Relaxed structures: I4/mmm Ba3In2O6(001) on Fm-3m NaBr(100)

5 cells of Ba3In2O6(001) on 5 of NaBr(100), with [210] along [01-3]; the film is strained by −0.7% and −0.7% in the plane and +0.6% along its normal. The learned potential PET-MAD placed the film on the substrate, for up to three pairs of terminations. DFT then relaxed up to 6 Å on each side of the interface, with the rest of the substrate held and the rest of the film rigid, and the same atoms of each slab alone.

The interface (45 Ba, 35 Br, 30 In, 35 Na and 90 O atoms), relaxed in r2SCAN+rVV10:
235
Lattice="4.165 8.3299 0 -8.3299 4.165 0 0 0 64" pbc="T T F"
Br -2.081 2.077 6.518
Br -6.246 6.242 6.518
Br -2.081 6.242 6.518
Br 2.084 6.242 6.518
Br -2.081 10.407 6.518
Na -4.162 4.162 6.647
Na 0.003 4.162 6.647
Na -4.162 8.327 6.647
Na 0.003 8.327 6.647
Na -4.162 12.492 6.647
Na -2.074 2.085 9.509
Br -4.165 4.162 9.546
Br 0 4.162 9.546
Na -6.239 6.25 9.509
Na -2.074 6.25 9.509
Na 2.091 6.25 9.509
Br -4.165 8.327 9.546
Br 0 8.327 9.546
Na -2.074 10.415 9.509
Br -4.165 12.492 9.546
Na 0 0 12.479
Br -2.083 2.083 12.479
Na -4.165 4.165 12.479
Na 0 4.165 12.479
Br -6.247 6.247 12.479
Br -2.083 6.247 12.479
Br 2.083 6.247 12.479
Na -4.165 8.33 12.479
Na 0 8.33 12.479
Br -2.083 10.412 12.479
Br 0 0 15.424
Na -2.083 2.083 15.424
Br -4.165 4.165 15.424
Br 0 4.165 15.424
Na -6.247 6.247 15.424
Na -2.083 6.247 15.424
Na 2.083 6.247 15.424
Br -4.165 8.33 15.424
Br 0 8.33 15.424
Na -2.083 10.412 15.424
Na 0 0 18.369
Br -2.083 2.083 18.369
Na -4.165 4.165 18.369
Na 0 4.165 18.369
Br -6.247 6.247 18.369
Br -2.083 6.247 18.369
Br 2.083 6.247 18.369
Na -4.165 8.33 18.369
Na 0 8.33 18.369
Br -2.083 10.412 18.369
Br 0.022 4.19 21.244
Br -0.023 8.332 21.247
Br -0.02 0.025 21.319
Na -2.07 2.079 21.331
Na -2.118 6.24 21.261
Na 2.136 6.287 21.307
Br -4.166 8.33 21.325
Br -4.118 4.16 21.385
Na -6.24 6.178 21.392
Na -2.1 10.503 21.387
Na 0.049 4.275 24.01
Na -0.075 8.381 24.023
Br -2.058 6.305 24.227
Na -4.247 8.246 24.211
Br -2.025 2.001 24.326
Br 2.127 6.263 24.276
Br -2.05 10.534 24.328
Br -6.355 6.245 24.358
Na -0.048 0.039 24.806
Na -3.809 4.074 24.811
O -0.233 0.172 27.1
O -3.223 3.84 27.112
O 0.419 6.081 27.281
O -5.261 7.295 27.285
O -1.882 9.317 27.341
Ba 0.183 3.289 27.542
Ba 0.816 9.079 27.545
Ba -5.016 9.927 27.547
Ba -5.856 4.005 27.555
Ba -2.442 6.644 27.55
In -0.369 0.333 29.171
In -2.919 3.707 29.17
In 0.442 6.161 29.332
In -5.332 7.035 29.323
O -1.64 2.014 29.381
In -2.029 9.478 29.376
O -7.063 5.796 29.568
O 2.139 7.436 29.623
O -4.515 2.416 29.723
O -1.236 4.875 29.656
O -4.153 5.346 29.733
O -3.261 11.192 29.664
O 1.693 4.506 29.771
O -0.758 7.815 29.822
O -3.689 8.273 29.84
Ba 0.024 3.247 31.488
Ba -5.79 4.099 31.503
Ba -2.458 6.567 31.532
Ba 0.899 9.097 31.502
Ba -4.952 9.943 31.519
O -1.622 2.01 33.313
O -4.538 2.426 33.314
O 1.71 4.509 33.313
O -1.206 4.925 33.314
O -4.121 5.342 33.313
O -7.037 5.758 33.314
O 2.126 7.424 33.314
O -0.789 7.841 33.313
O -3.705 8.257 33.314
O -3.288 11.173 33.313
In -0.373 0.343 33.719
In -2.872 3.675 33.719
In 0.46 6.174 33.719
In -5.371 7.007 33.719
In -2.039 9.506 33.719
Ba 0.043 3.259 35.47
Ba -5.788 4.092 35.47
Ba -2.456 6.591 35.47
Ba 0.876 9.09 35.47
Ba -4.955 9.923 35.47
O -0.374 0.343 35.807
O -2.873 3.675 35.807
O 0.459 6.174 35.807
O -5.372 7.007 35.807
O -2.04 9.506 35.807
O 0.043 3.257 38.029
O -5.788 4.09 38.029
O -2.456 6.589 38.029
O 0.876 9.088 38.029
O -4.955 9.921 38.029
Ba -0.373 0.344 38.365
Ba -2.872 3.675 38.365
Ba 0.46 6.174 38.365
Ba -5.371 7.008 38.365
Ba -2.039 9.506 38.365
In 0.043 3.258 40.117
In -5.788 4.091 40.117
In -2.456 6.59 40.117
In 0.876 9.089 40.117
In -4.955 9.922 40.117
O -1.624 2.01 40.522
O -4.538 2.425 40.522
O 1.708 4.509 40.522
O -1.206 4.924 40.522
O -4.122 5.342 40.522
O -7.037 5.757 40.522
O 2.126 7.423 40.522
O -0.791 7.841 40.522
O -3.704 8.256 40.522
O -3.29 11.173 40.522
Ba -0.374 0.344 42.336
Ba -2.873 3.676 42.336
Ba 0.459 6.175 42.336
Ba -5.372 7.008 42.336
Ba -2.04 9.507 42.336
O -4.538 2.426 44.15
O -1.206 4.925 44.15
O -7.037 5.758 44.15
O 2.126 7.424 44.15
O -3.705 8.257 44.15
O -1.623 2.009 44.151
O 1.709 4.508 44.151
O -4.122 5.341 44.151
O -0.79 7.84 44.151
O -3.289 11.172 44.151
In 0.043 3.258 44.555
In -5.787 4.091 44.555
In -2.456 6.59 44.555
In 0.876 9.089 44.555
In -4.955 9.922 44.555
Ba -0.373 0.344 46.307
Ba -2.872 3.676 46.307
Ba 0.46 6.175 46.307
Ba -5.371 7.008 46.307
Ba -2.039 9.507 46.307
O 0.042 3.258 46.644
O -5.789 4.091 46.644
O -2.457 6.59 46.644
O 0.875 9.089 46.644
O -4.956 9.922 46.644
O -0.373 0.341 48.866
O -2.872 3.673 48.866
O 0.46 6.172 48.866
O -5.371 7.005 48.866
O -2.039 9.504 48.866
Ba 0.043 3.259 49.202
Ba -5.787 4.092 49.202
Ba -2.456 6.591 49.202
Ba 0.876 9.09 49.202
Ba -4.955 9.923 49.202
In -0.374 0.342 50.953
In -2.872 3.674 50.953
In 0.46 6.173 50.953
In -5.371 7.006 50.953
In -2.039 9.505 50.953
O -1.622 2.009 51.358
O -4.539 2.426 51.358
O 1.71 4.508 51.358
O -1.207 4.925 51.358
O -4.121 5.341 51.358
O -7.038 5.758 51.358
O 2.125 7.424 51.358
O -0.789 7.84 51.358
O -3.706 8.257 51.358
O -3.288 11.172 51.358
Ba 0.042 3.259 53.179
Ba -5.789 4.091 53.179
Ba -2.457 6.59 53.179
Ba 0.875 9.089 53.179
Ba -4.956 9.922 53.179
O -1.624 2.008 54.996
O -4.536 2.426 54.994
O 1.708 4.507 54.996
O -1.204 4.925 54.994
O -4.123 5.34 54.996
O -7.035 5.758 54.994
O 2.128 7.424 54.994
O -0.791 7.839 54.996
O -3.703 8.257 54.994
O -3.29 11.171 54.996
In -0.371 0.345 55.404
In -2.87 3.677 55.404
In 0.462 6.176 55.404
In -5.369 7.009 55.404
In -2.037 9.508 55.404
Ba 0.048 3.258 57.151
Ba -5.783 4.091 57.151
Ba -2.451 6.59 57.151
Ba 0.881 9.089 57.151
Ba -4.95 9.922 57.151
O -0.372 0.348 57.467
O -2.871 3.68 57.467
O 0.461 6.179 57.467
O -5.37 7.012 57.467
O -2.038 9.511 57.467

The strained slab of I4/mmm Ba3In2O6(001) alone (45 Ba, 30 In and 90 O atoms), relaxed in r2SCAN+rVV10:
165
Lattice="4.165 8.3299 0 -8.3299 4.165 0 0 0 44.8" pbc="T T F"
O -0.368 0.344 7.285
O -2.867 3.676 7.285
O 0.465 6.175 7.285
O -5.366 7.008 7.285
O -2.034 9.507 7.285
Ba 0.048 3.261 7.602
Ba -5.782 4.094 7.602
Ba -2.451 6.593 7.602
Ba 0.881 9.092 7.602
Ba -4.949 9.925 7.602
In -0.368 0.345 9.343
In -2.867 3.677 9.343
In 0.465 6.176 9.343
In -5.366 7.009 9.343
In -2.034 9.508 9.343
O -1.618 2.011 9.747
O -4.533 2.427 9.747
O 1.714 4.51 9.747
O -1.201 4.926 9.747
O -4.117 5.343 9.747
O -7.032 5.759 9.747
O 2.131 7.425 9.747
O -0.785 7.842 9.747
O -3.7 8.258 9.747
O -3.284 11.174 9.747
Ba 0.047 3.26 11.566
Ba -5.784 4.093 11.566
Ba -2.452 6.592 11.566
Ba 0.88 9.091 11.566
Ba -4.951 9.924 11.566
O -1.619 2.011 13.377
O -4.535 2.427 13.378
O 1.713 4.51 13.377
O -1.203 4.926 13.378
O -4.118 5.343 13.377
O -7.034 5.759 13.378
O 2.129 7.425 13.378
O -0.786 7.842 13.377
O -3.702 8.258 13.378
O -3.285 11.174 13.377
In -0.37 0.344 13.783
In -2.869 3.676 13.783
In 0.463 6.175 13.783
In -5.368 7.008 13.783
In -2.036 9.507 13.783
Ba 0.047 3.26 15.534
Ba -5.784 4.093 15.534
Ba -2.453 6.592 15.534
Ba 0.879 9.091 15.534
Ba -4.951 9.924 15.534
O -0.371 0.344 15.871
O -2.87 3.676 15.871
O 0.462 6.175 15.871
O -5.369 7.008 15.871
O -2.037 9.507 15.871
O 0.047 3.258 18.093
O -5.784 4.091 18.093
O -2.452 6.59 18.093
O 0.88 9.089 18.093
O -4.951 9.922 18.093
Ba -0.37 0.344 18.43
Ba -2.869 3.676 18.43
Ba 0.463 6.176 18.43
Ba -5.368 7.008 18.43
Ba -2.036 9.507 18.43
In 0.046 3.259 20.181
In -5.785 4.092 20.181
In -2.453 6.591 20.181
In 0.879 9.09 20.181
In -4.952 9.923 20.181
O -1.62 2.011 20.586
O -4.534 2.426 20.586
O 1.712 4.51 20.586
O -1.202 4.925 20.586
O -4.119 5.343 20.586
O -7.033 5.758 20.586
O 2.13 7.424 20.586
O -0.787 7.842 20.586
O -3.701 8.257 20.586
O -3.286 11.174 20.586
Ba -0.37 0.345 22.4
Ba -2.869 3.677 22.4
Ba 0.463 6.176 22.4
Ba -5.368 7.009 22.4
Ba -2.036 9.508 22.4
O -1.619 2.01 24.215
O -4.534 2.427 24.214
O 1.713 4.509 24.215
O -1.202 4.926 24.214
O -4.118 5.342 24.215
O -7.033 5.759 24.214
O 2.13 7.425 24.214
O -0.786 7.841 24.215
O -3.701 8.258 24.214
O -3.285 11.173 24.215
In 0.047 3.259 24.619
In -5.784 4.092 24.619
In -2.452 6.591 24.619
In 0.88 9.09 24.619
In -4.951 9.923 24.619
Ba -0.37 0.345 26.371
Ba -2.869 3.677 26.371
Ba 0.463 6.176 26.371
Ba -5.368 7.009 26.371
Ba -2.036 9.508 26.371
O 0.046 3.259 26.708
O -5.785 4.092 26.708
O -2.453 6.591 26.708
O 0.879 9.09 26.708
O -4.952 9.923 26.708
O -0.37 0.342 28.93
O -2.869 3.674 28.93
O 0.463 6.173 28.93
O -5.368 7.006 28.93
O -2.036 9.505 28.93
Ba 0.047 3.26 29.266
Ba -5.784 4.093 29.266
Ba -2.452 6.592 29.266
Ba 0.88 9.091 29.266
Ba -4.951 9.924 29.266
In -0.37 0.343 31.018
In -2.869 3.675 31.018
In 0.463 6.174 31.018
In -5.368 7.007 31.018
In -2.036 9.506 31.018
O -1.619 2.01 31.422
O -4.536 2.427 31.423
O 1.713 4.509 31.422
O -1.204 4.926 31.423
O -4.118 5.342 31.422
O -7.035 5.759 31.423
O 2.128 7.425 31.423
O -0.786 7.841 31.422
O -3.703 8.258 31.423
O -3.285 11.173 31.422
Ba 0.045 3.26 33.243
Ba -5.786 4.093 33.243
Ba -2.454 6.591 33.243
Ba 0.878 9.09 33.243
Ba -4.953 9.923 33.243
O -1.621 2.009 35.06
O -4.532 2.427 35.058
O 1.711 4.508 35.06
O -1.2 4.926 35.058
O -4.12 5.341 35.06
O -7.031 5.759 35.058
O 2.131 7.425 35.058
O -0.788 7.84 35.06
O -3.699 8.258 35.058
O -3.287 11.172 35.06
In -0.367 0.346 35.468
In -2.866 3.678 35.468
In 0.466 6.177 35.468
In -5.365 7.01 35.468
In -2.033 9.509 35.468
Ba 0.051 3.259 37.215
Ba -5.78 4.092 37.215
Ba -2.448 6.591 37.215
Ba 0.884 9.09 37.215
Ba -4.947 9.923 37.215
O -0.369 0.349 37.531
O -2.868 3.681 37.531
O 0.464 6.18 37.531
O -5.367 7.013 37.531
O -2.035 9.512 37.531
